Relaxed surfaces of TiScBiO6 (I4)

Miller indices refer to the conventional cell with roughly a = 10.7 Å, c = 9.5 Å. A slab's termination, or an adsorbate's site, needn't be the most stable one. Unless it was free, the lattice is the bulk crystal's, which may come from another functional.

A (001) slab (12 Bi, 72 O, 12 Sc and 12 Ti atoms), relaxed in r2SCAN with the first 36 atoms held:
108
Lattice="10.7093 0 0 0 10.7093 0 0 0 27.7021" pbc="T T F"
O 3.686 0.484 12.195
O 10.225 3.686 12.195
O 0.484 7.023 12.195
O 7.023 10.225 12.195
Bi 7.056 1.592 12.323
O 3.687 3.074 12.261
Bi 1.592 3.654 12.323
O 7.635 3.687 12.261
O 3.074 7.022 12.261
Bi 9.117 7.056 12.323
O 7.022 7.635 12.261
Bi 3.654 9.117 12.323
Sc 3.746 1.76 13.887
Sc 8.949 3.746 13.887
Sc 1.76 6.963 13.887
Sc 6.963 8.949 13.887
O 5.806 1.736 14.001
O 8.389 1.653 13.951
O 1.653 2.32 13.951
O 1.736 4.903 14.001
O 8.974 5.806 14.001
O 9.057 8.389 13.951
O 4.903 8.974 14.001
O 2.32 9.057 13.951
O 3.516 0.329 15.486
Ti 7.237 1.605 15.507
O 3.585 3.075 15.505
Ti 1.605 3.473 15.507
O 10.38 3.516 15.486
O 7.635 3.585 15.505
O 3.075 7.124 15.505
O 0.329 7.193 15.486
Ti 9.104 7.237 15.507
O 7.124 7.635 15.505
Ti 3.473 9.104 15.507
O 7.193 10.38 15.486
O 1.506 3.043 7.144
O 0.811 4.217 7.126
O 8.527 2.117 7.317
O 8.662 8.736 7.322
O 4.896 9.228 7.409
O 6.06 0.951 7.546
O 9.135 5.878 7.492
Bi 1.397 7.452 7.538
Bi 3.924 0.87 7.551
Bi 9.269 3.907 7.75
O 2.285 9.282 7.708
Bi 6.871 9.507 7.769
O 3.639 2.66 8.952
O 2.844 6.887 9.023
Sc 8.925 7.267 9.021
Sc 7.21 1.796 9.082
Sc 3.676 8.822 9.137
Sc 1.762 3.568 9.173
O 7.738 3.827 9.228
O 6.895 7.867 9.159
O 0.293 7.337 9.327
O 3.794 0.182 9.5
O 10.38 3.546 9.461
O 7.286 10.434 9.545
Ti 3.789 1.784 10.672
O 5.709 1.94 10.707
O 1.829 2.28 10.711
O 1.86 5.025 10.708
O 8.868 5.742 10.698
Ti 1.773 6.986 10.714
O 2.296 8.847 10.712
O 8.442 1.831 10.753
Ti 8.849 3.805 10.799
O 8.9 8.435 10.752
O 5.036 8.774 10.797
Ti 6.97 8.871 10.796
O 5.825 1.648 17.019
Bi 3.763 1.701 17.026
O 8.391 1.713 17.05
Bi 9.009 3.764 17.027
O 1.646 4.885 17.023
O 9.061 5.825 17.022
Bi 1.702 6.946 17.026
Bi 6.944 9.007 17.026
O 4.884 9.062 17.026
O 1.712 2.32 17.053
O 8.996 8.389 17.052
O 2.32 8.996 17.056
O 3.745 3.096 18.623
O 7.613 3.743 18.623
O 3.096 6.964 18.626
O 6.966 7.613 18.625
O 7.189 10.307 18.75
O 3.521 0.403 18.75
O 10.307 3.521 18.75
O 0.402 7.188 18.751
Sc 7.032 1.697 18.941
Sc 1.697 3.678 18.941
Sc 9.012 7.032 18.943
Sc 3.677 9.012 18.942
Ti 3.778 1.821 19.978
Ti 8.888 3.778 19.978
Ti 1.821 6.93 19.979
Ti 6.931 8.889 19.978
O 5.542 1.783 20.299
O 1.782 5.166 20.3
O 8.925 5.541 20.299
O 5.168 8.927 20.3
O 8.255 2.21 20.541
O 2.211 2.454 20.541
O 8.499 8.256 20.542
O 2.453 8.498 20.542
